Relaxed structures from a DFT study of Nb on Al's site at the antiphase boundary on (112) in RuAl (Pm-3m)

They can include metastable forms and reference structures, such as a clean host or a free molecule. Learned potentials proposed many of the starting structures, and made any amorphous part.

A guest at one site (Al79NbRu80), relaxed in r2SCAN:
160
Lattice="8.4377 0 0 0 10.334 0 0 -1.3438 24.4593" pbc="T T T"
Al 2.109 1.095 0.57
Al 6.329 1.095 0.57
Ru 2.11 3.68 0.572
Ru 6.327 3.68 0.572
Al 2.109 6.263 0.571
Al 6.329 6.263 0.571
Ru 2.109 8.845 0.573
Ru 6.328 8.845 0.573
Ru 0 1.947 1.785
Ru 4.219 1.947 1.786
Al 0 4.532 1.779
Al 4.219 4.53 1.785
Ru 0 7.113 1.787
Ru 4.219 7.113 1.788
Al 0 9.697 1.785
Al 4.219 9.697 1.783
Ru 2.11 0.214 2.999
Ru 6.328 0.214 2.999
Al 2.11 2.798 2.998
Al 6.328 2.798 2.998
Ru 2.109 5.381 3.002
Ru 6.328 5.381 3.002
Al 2.11 7.965 3.002
Al 6.328 7.965 3.002
Al 0 1.072 4.212
Al 4.219 1.07 4.213
Ru 0 3.657 4.204
Ru 4.219 3.652 4.215
Al 0 6.239 4.218
Al 4.219 6.236 4.219
Ru 0 8.819 4.214
Ru 4.219 8.818 4.213
Ru 2.113 1.931 5.423
Ru 6.325 1.931 5.423
Al 2.109 4.509 5.438
Al 6.329 4.509 5.438
Ru 2.11 7.093 5.431
Ru 6.328 7.093 5.431
Al 2.109 9.679 5.429
Al 6.329 9.679 5.429
Ru 0 0.207 6.636
Ru 4.219 0.2 6.635
Al 0 2.789 6.626
Ru 0 5.367 6.645
Ru 4.219 5.362 6.643
Al 4.219 2.775 6.666
Al 0 7.937 6.653
Al 4.219 7.939 6.65
Al 2.119 1.037 7.849
Al 6.318 1.037 7.849
Ru 2.104 3.622 7.87
Ru 6.334 3.622 7.87
Al 2.107 6.193 7.876
Al 6.331 6.193 7.876
Ru 2.109 8.79 7.851
Ru 6.329 8.79 7.851
Al 0 4.481 9.044
Al 4.219 4.473 9.045
Al 0 9.624 8.999
Al 4.219 9.62 9.011
Ru 0 1.878 9.091
Ru 4.219 1.878 9.13
Ru 0 7.049 9.122
Ru 4.219 7.045 9.101
Al 2.114 2.692 10.247
Al 6.323 2.692 10.247
Al 2.124 7.839 10.216
Al 6.314 7.839 10.216
Ru 2.115 0.082 10.37
Ru 6.323 0.082 10.37
Ru 2.111 5.258 10.435
Ru 6.326 5.258 10.435
Nb 0 0.949 11.488
Al 4.219 0.996 11.466
Al 0 6.124 11.469
Al 4.219 6.183 11.451
Ru 0 8.708 11.507
Ru 4.219 8.771 11.532
Ru 0 3.56 11.559
Ru 4.219 3.615 11.569
Ru 2.102 9.367 12.82
Ru 6.335 9.367 12.82
Ru 2.113 4.163 12.86
Ru 6.324 4.163 12.86
Al 2.106 6.773 12.928
Al 6.331 6.773 12.928
Al 2.134 1.616 13.01
Al 6.303 1.616 13.01
Ru 0 2.493 14.013
Ru 4.219 2.493 13.998
Ru 0 7.655 13.954
Ru 4.219 7.66 13.962
Al 0 -0.109 14.178
Al 4.219 -0.104 14.165
Al 0 5.061 14.166
Al 4.219 5.071 14.166
Ru 2.114 0.695 15.31
Ru 6.324 0.695 15.31
Ru 2.109 5.869 15.271
Ru 6.328 5.869 15.271
Al 2.107 8.446 15.334
Al 6.33 8.446 15.334
Al 2.109 3.279 15.368
Al 6.329 3.279 15.368
Al 0 1.549 16.532
Al 4.219 1.545 16.529
Ru 0 4.129 16.543
Ru 4.219 4.123 16.537
Al 0 6.719 16.507
Al 4.219 6.715 16.511
Ru 0 9.285 16.535
Ru 4.219 9.278 16.53
Al 2.111 -0.194 17.74
Al 6.327 -0.194 17.74
Al 2.112 4.98 17.73
Al 6.325 4.98 17.73
Ru 2.108 7.551 17.742
Ru 6.33 7.551 17.742
Ru 2.109 2.388 17.758
Ru 6.328 2.388 17.758
Ru 0 0.655 18.963
Ru 4.219 0.654 18.963
Al 0 3.239 18.962
Al 4.219 3.241 18.96
Ru 0 5.825 18.958
Ru 4.219 5.825 18.958
Al 0 8.406 18.958
Al 4.219 8.406 18.955
Ru 2.11 -1.069 20.176
Ru 6.328 -1.069 20.176
Al 2.109 1.514 20.176
Al 6.329 1.514 20.176
Ru 2.109 4.103 20.174
Ru 6.329 4.103 20.174
Al 2.11 6.684 20.17
Al 6.328 6.684 20.17
Al 0 -0.214 21.39
Al 4.219 -0.215 21.39
Ru 0 2.371 21.39
Ru 4.219 2.37 21.388
Al 0 4.954 21.386
Al 4.219 4.954 21.388
Ru 0 7.537 21.388
Ru 4.219 7.537 21.388
Ru 2.11 0.637 22.602
Ru 6.328 0.637 22.602
Al 2.109 3.221 22.604
Al 6.328 3.221 22.604
Ru 2.109 5.805 22.6
Ru 6.329 5.805 22.6
Al 2.109 8.388 22.606
Al 6.328 8.388 22.606
Ru 0 -1.097 23.816
Ru 4.219 -1.097 23.816
Al 0 1.488 23.818
Al 4.219 1.488 23.817
Ru 0 4.073 23.814
Ru 4.219 4.072 23.816
Al 0 6.655 23.818
Al 4.219 6.654 23.817

A guest at one site (Al79NbRu80), relaxed in r2SCAN:
160
Lattice="8.4377 0 0 0 10.334 0 0 -1.3438 24.4593" pbc="T T T"
Al 2.109 1.097 0.572
Al 6.328 1.097 0.569
Ru 2.109 3.682 0.572
Ru 6.328 3.681 0.571
Al 2.109 6.267 0.566
Al 6.328 6.264 0.571
Ru 2.109 8.848 0.573
Ru 6.328 8.847 0.574
Ru 0 1.954 1.786
Ru 4.219 1.954 1.786
Al 4.22 4.539 1.783
Al 8.436 4.539 1.783
Ru 0 7.122 1.788
Ru 4.219 7.122 1.788
Al 0 9.705 1.786
Al 4.219 9.705 1.786
Ru 2.109 0.228 3.003
Ru 6.328 0.227 3.001
Al 2.109 2.813 3.002
Al 6.328 2.812 3.002
Ru 2.109 5.4 2.993
Ru 6.328 5.396 3.004
Al 2.109 7.98 3.006
Al 6.328 7.978 3.008
Al 0.001 1.09 4.218
Al 4.217 1.09 4.218
Ru 4.221 3.673 4.212
Ru 8.436 3.673 4.212
Al 0 6.255 4.224
Al 4.219 6.255 4.224
Ru 0 8.837 4.22
Ru 4.219 8.837 4.22
Ru 2.109 1.961 5.434
Ru 6.328 1.952 5.428
Al 6.328 4.536 5.446
Al 2.109 4.55 5.409
Ru 2.109 7.123 5.438
Ru 6.328 7.117 5.441
Al 2.109 9.7 5.435
Al 6.328 9.7 5.434
Ru 0.001 0.226 6.645
Ru 4.218 0.226 6.645
Al 4.228 2.807 6.643
Al 8.428 2.807 6.643
Ru 0.007 5.391 6.658
Ru 4.212 5.391 6.658
Al 0.003 7.968 6.667
Al 4.216 7.968 6.667
Al 6.328 1.046 7.85
Al 2.109 1.051 7.84
Ru 6.328 3.65 7.876
Ru 2.109 3.664 7.862
Al 2.109 6.249 7.886
Al 6.328 6.232 7.89
Ru 2.109 8.832 7.878
Ru 6.328 8.821 7.863
Al 4.23 9.674 9.041
Al 8.426 9.674 9.041
Ru 4.24 1.917 9.096
Ru 8.417 1.917 9.096
Al 4.234 4.534 9.054
Al 8.422 4.534 9.054
Ru -0.001 7.1 9.13
Ru 4.22 7.1 9.13
Al 6.328 7.897 10.245
Nb 2.109 2.717 10.253
Al 6.328 2.731 10.253
Al 2.109 7.889 10.25
Ru 2.109 0.13 10.417
Ru 6.328 0.152 10.433
Ru 2.109 5.338 10.456
Ru 6.328 5.309 10.462
Al 4.229 1.046 11.469
Al 8.428 1.046 11.469
Al 4.221 6.231 11.468
Al 8.435 6.231 11.468
Ru 4.233 3.647 11.555
Ru 8.423 3.647 11.555
Ru 4.221 8.827 11.55
Ru 8.436 8.827 11.55
Ru 2.109 9.266 12.827
Ru 6.328 9.273 12.84
Ru 2.109 4.104 12.882
Ru 6.328 4.12 12.872
Al 6.328 6.701 12.949
Al 2.109 1.532 12.955
Al 6.328 1.543 12.953
Al 2.109 6.679 12.951
Ru 0.003 7.618 13.948
Ru 4.216 7.618 13.948
Ru 4.222 2.449 13.96
Ru 8.435 2.449 13.96
Al 0 -0.136 14.15
Al 4.219 -0.136 14.15
Al 0.005 5.035 14.156
Al 4.214 5.035 14.156
Ru 2.109 0.648 15.271
Ru 6.328 0.646 15.276
Ru 2.109 5.828 15.293
Ru 6.328 5.817 15.277
Al 2.109 8.398 15.339
Al 6.328 8.394 15.341
Al 2.109 3.227 15.356
Al 6.328 3.225 15.352
Al 0 1.513 16.506
Al 4.219 1.513 16.506
Ru 0 4.088 16.529
Ru 4.219 4.088 16.529
Al 4.222 6.684 16.506
Al 8.435 6.684 16.506
Ru 0.001 9.252 16.524
Ru 4.218 9.252 16.524
Al 2.109 -0.224 17.726
Al 6.328 -0.226 17.727
Ru 6.328 2.35 17.743
Ru 2.109 2.351 17.744
Al 2.109 4.94 17.732
Al 6.328 4.943 17.728
Ru 2.109 7.522 17.743
Ru 6.328 7.521 17.742
Al 0 8.382 18.95
Al 4.219 8.382 18.95
Ru -0.001 0.63 18.952
Ru 4.219 0.63 18.952
Al 0 3.214 18.951
Al 4.218 3.214 18.951
Ru 0 5.799 18.951
Ru 4.219 5.799 18.951
Ru 2.109 -1.087 20.169
Ru 6.328 -1.088 20.17
Al 2.109 1.494 20.17
Al 6.328 1.494 20.169
Ru 2.109 4.079 20.171
Ru 6.328 4.079 20.168
Al 2.109 6.662 20.168
Al 6.328 6.661 20.168
Al 0.001 -0.228 21.383
Al 4.218 -0.228 21.383
Ru 0 2.355 21.383
Ru 4.219 2.355 21.383
Al 0 4.939 21.382
Al 4.219 4.939 21.382
Ru 0 7.522 21.382
Ru 4.219 7.522 21.382
Ru 2.109 0.627 22.599
Ru 6.328 0.627 22.598
Al 2.109 3.211 22.602
Al 6.328 3.211 22.601
Ru 2.109 5.796 22.597
Ru 6.328 5.795 22.599
Al 2.109 8.378 22.601
Al 6.328 8.377 22.603
Ru 0.001 -1.1 23.814
Ru 4.218 -1.1 23.814
Al 0 1.484 23.815
Al 4.219 1.484 23.815
Ru -0.001 4.068 23.813
Ru 4.22 4.068 23.813
Al 0 6.651 23.816
Al 4.219 6.651 23.816

A guest at one site (Al79NbRu80), relaxed in r2SCAN:
160
Lattice="8.4377 0 0 0 10.334 0 0 -1.3438 24.4593" pbc="T T T"
Al 2.109 1.099 0.57
Al 6.328 1.099 0.57
Ru 2.109 3.682 0.571
Ru 6.328 3.682 0.571
Al 2.111 6.267 0.566
Al 6.327 6.267 0.566
Ru 2.11 8.851 0.571
Ru 6.328 8.851 0.571
Ru 0 1.963 1.786
Ru 4.219 1.962 1.786
Al 0 4.547 1.783
Al 4.219 4.546 1.782
Ru 0 7.134 1.774
Ru 4.219 7.13 1.788
Al 0 9.716 1.783
Al 4.219 9.713 1.787
Ru 2.11 0.24 3.004
Ru 6.328 0.24 3.004
Al 2.107 2.824 3.006
Al 6.33 2.824 3.006
Ru 2.112 5.41 2.997
Ru 6.326 5.41 2.997
Al 2.11 7.99 3.006
Al 6.328 7.99 3.006
Al 0 1.106 4.216
Al 4.219 1.106 4.221
Ru 0 3.696 4.218
Ru 4.219 3.687 4.21
Al 0 6.288 4.186
Al 4.219 6.274 4.226
Ru 0 8.861 4.215
Ru 4.219 8.856 4.22
Ru 2.105 1.971 5.439
Ru 6.333 1.971 5.439
Al 2.118 4.557 5.423
Al 6.32 4.557 5.423
Ru 2.105 7.138 5.441
Ru 6.333 7.138 5.441
Al 2.108 9.721 5.445
Al 6.329 9.721 5.445
Al 0 2.824 6.639
Al 4.219 2.81 6.629
Ru 0 5.44 6.622
Ru 0 0.262 6.655
Ru 4.219 0.251 6.653
Ru 4.219 5.412 6.657
Al 0 8.02 6.659
Al 4.219 8 6.668
Al 2.12 1.085 7.892
Al 6.318 1.085 7.892
Ru 2.132 3.681 7.859
Ru 6.305 3.681 7.859
Al 2.132 6.283 7.886
Al 6.305 6.283 7.886
Ru 2.108 8.858 7.878
Ru 6.329 8.858 7.878
Nb 0 4.552 9.025
Ru 0 1.938 9.114
Ru 4.219 1.989 9.124
Al 4.219 4.573 9.066
Ru 4.219 7.143 9.141
Ru 0 7.166 9.13
Al 0 9.727 9.055
Al 4.219 9.737 9.059
Al 2.109 2.753 10.268
Al 6.329 2.753 10.268
Al 2.117 7.936 10.263
Al 6.32 7.936 10.263
Ru 2.107 0.18 10.462
Ru 6.331 0.18 10.462
Ru 2.129 5.358 10.474
Ru 6.308 5.358 10.474
Al 0 1.099 11.464
Al 4.219 1.118 11.455
Al 0 6.281 11.474
Al 4.219 6.307 11.482
Ru 0 3.685 11.597
Ru 4.219 3.712 11.564
Ru 0 8.863 11.555
Ru 4.219 8.879 11.561
Ru 2.107 9.229 12.844
Ru 6.33 9.229 12.844
Al 2.106 1.477 12.95
Al 6.332 1.477 12.95
Ru 2.116 4.054 12.858
Ru 6.322 4.054 12.858
Al 2.108 6.647 12.953
Al 6.33 6.647 12.953
Ru 4.219 2.411 13.936
Ru 0 7.575 13.937
Ru 4.219 7.582 13.941
Ru 0 2.402 13.964
Al 0 -0.173 14.147
Al 4.219 -0.168 14.142
Al 0 4.994 14.152
Al 4.219 5.001 14.152
Ru 2.111 0.608 15.274
Ru 6.326 0.608 15.274
Al 2.113 3.186 15.346
Al 6.325 3.186 15.346
Ru 2.111 5.776 15.273
Ru 6.327 5.776 15.273
Al 2.108 8.355 15.338
Al 6.329 8.355 15.338
Al 0 1.479 16.503
Al 4.219 1.483 16.498
Ru 0 4.052 16.525
Ru 4.219 4.055 16.525
Al 0 6.649 16.498
Al 4.219 6.651 16.5
Ru 0 9.219 16.522
Ru 4.219 9.221 16.521
Al 2.109 -0.255 17.724
Al 6.328 -0.255 17.724
Ru 2.11 2.322 17.74
Ru 6.328 2.322 17.74
Al 2.109 4.912 17.725
Al 6.328 4.912 17.725
Ru 2.109 7.49 17.737
Ru 6.329 7.49 17.737
Ru 0 0.607 18.949
Ru 4.219 0.608 18.947
Al 0 3.19 18.948
Al 4.219 3.19 18.948
Ru 0 5.775 18.947
Ru 4.219 5.775 18.947
Al 0 8.358 18.947
Al 4.219 8.357 18.945
Ru 2.11 -1.106 20.165
Ru 6.328 -1.106 20.165
Al 2.11 1.475 20.167
Al 6.328 1.475 20.167
Ru 2.109 4.061 20.166
Ru 6.329 4.061 20.166
Al 2.109 6.642 20.165
Al 6.329 6.642 20.165
Al 0 -0.242 21.38
Al 4.219 -0.242 21.38
Ru 0 2.341 21.381
Ru 4.219 2.341 21.38
Al 0 4.926 21.38
Al 4.219 4.925 21.379
Ru 0 7.51 21.378
Ru 4.219 7.508 21.379
Ru 2.11 0.618 22.597
Ru 6.328 0.618 22.597
Al 2.109 3.202 22.599
Al 6.328 3.202 22.599
Ru 2.111 5.786 22.595
Ru 6.327 5.786 22.595
Al 2.109 8.369 22.599
Al 6.329 8.369 22.599
Ru 0 -1.103 23.81
Ru 4.219 -1.103 23.812
Al 0 1.481 23.814
Al 4.219 1.481 23.813
Ru 0 4.065 23.811
Ru 4.219 4.065 23.81
Al 4.219 6.648 23.813
Al 0 6.65 23.807

A guest at one site (Al79NbRu80), relaxed in r2SCAN:
160
Lattice="8.4377 0 0 0 10.334 0 0 -1.3438 24.4593" pbc="T T T"
Al 2.119 1.086 0.567
Al 6.319 1.086 0.567
Ru 2.137 3.669 0.553
Ru 6.3 3.669 0.553
Al 2.121 6.272 0.566
Al 6.317 6.272 0.566
Ru 2.109 8.846 0.575
Ru 6.329 8.846 0.575
Ru 0 1.93 1.791
Ru 4.219 1.966 1.786
Nb 0 4.546 1.793
Al 4.219 4.548 1.79
Ru 4.219 7.129 1.799
Ru 0 7.163 1.793
Al 0 9.714 1.79
Al 4.219 9.715 1.79
Ru 2.108 0.246 3.012
Ru 6.329 0.246 3.012
Al 2.12 2.82 3.02
Al 6.317 2.82 3.02
Ru 2.138 5.423 3.033
Ru 6.299 5.423 3.033
Al 2.119 8.006 3.018
Al 6.319 8.006 3.018
Al 0 1.096 4.239
Al 4.219 1.112 4.229
Ru 4.219 3.697 4.231
Al 0 6.279 4.241
Ru 0 8.852 4.23
Ru 4.219 8.866 4.236
Ru 0 3.675 4.271
Al 4.219 6.3 4.261
Ru 2.107 1.976 5.454
Ru 6.33 1.976 5.454
Al 2.118 4.559 5.467
Al 6.32 4.559 5.467
Ru 2.104 7.145 5.455
Ru 6.334 7.145 5.455
Al 2.106 9.729 5.451
Al 6.331 9.729 5.451
Ru 0 0.256 6.669
Ru 4.219 0.261 6.662
Al 0 2.824 6.708
Al 4.219 2.839 6.675
Ru 0 5.423 6.663
Ru 4.219 5.429 6.672
Al 0 8.006 6.682
Al 4.219 8.005 6.678
Al 2.111 1.1 7.905
Al 6.327 1.1 7.905
Ru 2.111 3.695 7.887
Ru 6.327 3.695 7.887
Al 2.107 6.267 7.905
Al 6.331 6.267 7.905
Ru 2.109 8.863 7.881
Ru 6.328 8.863 7.881
Ru 0 1.969 9.14
Ru 4.219 1.972 9.131
Al 0 4.562 9.064
Al 4.219 4.562 9.065
Ru 0 7.14 9.132
Ru 4.219 7.14 9.131
Al 0 9.727 9.065
Al 4.219 9.73 9.061
Al 2.11 2.751 10.26
Al 6.328 2.751 10.26
Al 2.111 7.919 10.257
Al 6.327 7.919 10.257
Ru 2.11 0.171 10.464
Ru 6.328 0.171 10.464
Ru 2.109 5.339 10.463
Ru 6.328 5.339 10.463
Al 0 1.098 11.461
Al 4.219 1.105 11.455
Al 0 6.268 11.456
Al 4.219 6.272 11.455
Ru 0 3.688 11.557
Ru 4.219 3.693 11.557
Ru 0 8.857 11.556
Ru 4.219 8.86 11.557
Ru 2.109 4.059 12.84
Ru 6.328 4.059 12.84
Ru 2.109 9.227 12.839
Ru 6.329 9.227 12.839
Al 2.11 1.481 12.941
Al 6.327 1.481 12.941
Al 2.109 6.648 12.939
Al 6.329 6.648 12.939
Ru 0 2.411 13.935
Ru 4.219 2.413 13.934
Ru 0 7.58 13.933
Ru 4.219 7.58 13.933
Al 0 -0.169 14.139
Al 4.219 -0.168 14.138
Al 0 4.999 14.138
Al 4.219 4.999 14.137
Ru 2.11 0.611 15.265
Ru 6.328 0.611 15.265
Al 2.109 3.189 15.332
Al 6.329 3.189 15.332
Ru 2.11 5.779 15.264
Ru 6.327 5.779 15.264
Al 2.109 8.356 15.331
Al 6.329 8.356 15.331
Al 0 1.484 16.49
Al 4.219 1.484 16.49
Ru 0 4.056 16.514
Ru 4.219 4.055 16.511
Al 0 6.654 16.483
Al 4.219 6.651 16.489
Ru 0 9.223 16.513
Ru 4.219 9.221 16.514
Al 2.11 -0.253 17.715
Al 6.328 -0.253 17.715
Ru 2.109 2.324 17.729
Ru 6.328 2.324 17.729
Al 2.111 4.914 17.712
Al 6.327 4.914 17.712
Ru 2.11 7.492 17.729
Ru 6.327 7.492 17.729
Ru 0 0.608 18.937
Ru 4.219 0.608 18.939
Al 0 3.191 18.939
Al 4.219 3.191 18.935
Ru 0 5.78 18.926
Ru 4.219 5.776 18.938
Al 0 8.361 18.936
Al 4.219 8.357 18.941
Ru 2.11 -1.107 20.157
Ru 6.328 -1.107 20.157
Al 2.106 1.476 20.158
Al 6.331 1.476 20.158
Ru 2.112 4.063 20.152
Ru 6.326 4.063 20.152
Al 2.11 6.642 20.158
Al 6.328 6.642 20.158
Al 0 4.938 21.342
Al 0 -0.242 21.37
Al 4.219 -0.242 21.374
Ru 0 2.347 21.375
Ru 4.219 2.339 21.364
Al 4.219 4.924 21.377
Ru 0 7.514 21.368
Ru 4.219 7.509 21.375
Ru 2.104 0.617 22.589
Ru 6.334 0.617 22.589
Al 2.118 3.202 22.58
Al 6.319 3.202 22.58
Ru 2.106 5.785 22.59
Ru 6.331 5.785 22.59
Al 2.106 8.367 22.598
Al 6.332 8.367 22.598
Ru 0 -1.098 23.811
Ru 4.219 -1.112 23.805
Al 0 1.476 23.801
Al 4.219 1.457 23.78
Ru 0 4.079 23.771
Ru 4.219 4.057 23.81
Al 4.219 6.644 23.813
Al 0 6.661 23.804

A guest at one site (Al79NbRu80), relaxed in r2SCAN:
160
Lattice="8.4377 0 0 0 10.334 0 0 -1.3438 24.4593" pbc="T T T"
Nb 2.109 1.102 0.575
Al 6.328 1.101 0.574
Ru 2.109 3.717 0.577
Ru 6.328 3.682 0.583
Al 2.109 6.268 0.574
Al 6.328 6.268 0.574
Ru 2.109 8.82 0.575
Ru 6.328 8.853 0.57
Ru 4.247 1.979 1.815
Ru 8.409 1.979 1.815
Al 4.228 4.562 1.797
Al 8.429 4.562 1.797
Ru 0.001 7.136 1.795
Ru 4.218 7.136 1.795
Al 4.23 9.71 1.799
Al 8.426 9.71 1.799
Ru 6.328 0.249 3.015
Al 2.109 2.83 3.026
Al 6.328 2.85 3.047
Ru 2.109 5.404 3.014
Ru 6.328 5.419 3.02
Al 2.109 7.98 3.023
Al 6.328 7.997 3.015
Ru 2.109 0.228 3.055
Al 4.228 1.107 4.247
Al 8.428 1.107 4.247
Ru 0.006 3.691 4.235
Ru 4.213 3.691 4.235
Al 0.003 6.277 4.23
Al 4.216 6.277 4.23
Ru 0.003 8.857 4.234
Ru 4.216 8.857 4.234
Al 6.328 9.728 5.45
Ru 2.109 1.97 5.452
Ru 6.328 1.978 5.463
Al 2.109 4.559 5.458
Al 6.328 4.56 5.453
Ru 2.109 7.136 5.458
Ru 6.328 7.142 5.452
Al 2.109 9.712 5.484
Ru 4.22 0.258 6.669
Ru 8.436 0.258 6.669
Al 0.003 2.837 6.678
Al 4.216 2.837 6.678
Ru 0 5.428 6.664
Ru 4.219 5.428 6.664
Al 0 8.004 6.678
Al 4.219 8.004 6.678
Al 2.109 1.1 7.904
Al 6.328 1.1 7.905
Ru 2.109 3.696 7.882
Ru 6.328 3.696 7.879
Al 2.109 6.265 7.905
Al 6.328 6.268 7.902
Ru 2.109 8.859 7.891
Ru 6.328 8.862 7.88
Ru -0.001 1.972 9.13
Ru 4.219 1.972 9.13
Al 4.22 4.561 9.062
Al 8.437 4.561 9.062
Ru 0 7.138 9.13
Ru 4.219 7.138 9.13
Al 4.22 9.727 9.065
Al 8.437 9.727 9.065
Al 2.109 2.751 10.256
Al 6.328 2.752 10.256
Al 2.109 7.916 10.262
Al 6.328 7.918 10.255
Ru 2.109 0.17 10.459
Ru 6.328 0.171 10.461
Ru 2.109 5.337 10.461
Ru 6.328 5.338 10.46
Al 0.001 1.101 11.454
Al 4.218 1.101 11.454
Al 0 6.269 11.454
Al 4.219 6.269 11.454
Ru 0 3.69 11.555
Ru 4.219 3.69 11.555
Ru 0 8.857 11.555
Ru 4.219 8.857 11.555
Ru 2.109 4.06 12.837
Ru 6.328 4.06 12.837
Ru 2.109 9.227 12.838
Ru 6.328 9.227 12.838
Al 2.109 1.482 12.939
Al 6.328 1.481 12.937
Al 2.109 6.649 12.938
Al 6.328 6.648 12.939
Ru 4.22 2.413 13.932
Ru 8.437 2.413 13.932
Ru 0 7.579 13.933
Ru 4.219 7.579 13.933
Al 0 -0.168 14.136
Al 4.219 -0.168 14.136
Al 0 4.999 14.137
Al 4.219 4.999 14.137
Ru 2.109 0.612 15.263
Ru 6.328 0.612 15.261
Al 2.109 3.192 15.325
Al 6.328 3.19 15.33
Ru 2.109 5.779 15.262
Ru 6.328 5.779 15.264
Al 2.109 8.357 15.33
Al 6.328 8.356 15.33
Al -0.001 1.485 16.485
Al 4.22 1.485 16.485
Ru 0 4.056 16.512
Ru 4.219 4.056 16.512
Al -0.001 6.651 16.488
Al 4.219 6.651 16.488
Ru 0 9.222 16.511
Ru 4.219 9.222 16.511
Al 2.109 -0.254 17.714
Al 6.328 -0.253 17.712
Ru 2.109 2.328 17.717
Ru 6.328 2.325 17.729
Al 2.109 4.915 17.712
Al 6.328 4.913 17.716
Ru 2.109 7.49 17.727
Ru 6.328 7.491 17.729
Ru 4.221 0.611 18.932
Ru 8.436 0.611 18.932
Al 0 3.191 18.938
Al 4.219 3.191 18.938
Ru 0 5.775 18.937
Ru 4.219 5.775 18.937
Al 0.003 8.359 18.938
Al 4.216 8.359 18.938
Al 2.109 1.49 20.127
Ru 6.328 9.226 20.149
Ru 2.109 -1.1 20.159
Al 6.328 1.474 20.162
Ru 2.109 4.067 20.153
Ru 6.328 4.062 20.159
Al 2.109 6.644 20.154
Al 6.328 6.642 20.158
Al 4.228 -0.241 21.359
Al 8.429 -0.241 21.359
Ru 0.002 2.341 21.373
Ru 4.216 2.341 21.373
Al 0.003 4.924 21.376
Al 4.216 4.924 21.376
Ru 0.005 7.507 21.371
Ru 4.214 7.507 21.371
Ru 2.109 0.633 22.554
Ru 6.328 0.611 22.594
Al 2.109 3.215 22.588
Al 6.328 3.198 22.598
Ru 2.109 5.791 22.594
Ru 6.328 5.776 22.589
Al 6.328 8.344 22.565
Al 2.109 8.364 22.585
Ru 4.247 -1.117 23.793
Ru 8.41 -1.117 23.793
Al 4.23 1.487 23.808
Al 8.426 1.487 23.808
Ru 0.001 4.061 23.813
Ru 4.218 4.061 23.813
Al 4.228 6.634 23.809
Al 8.429 6.634 23.809
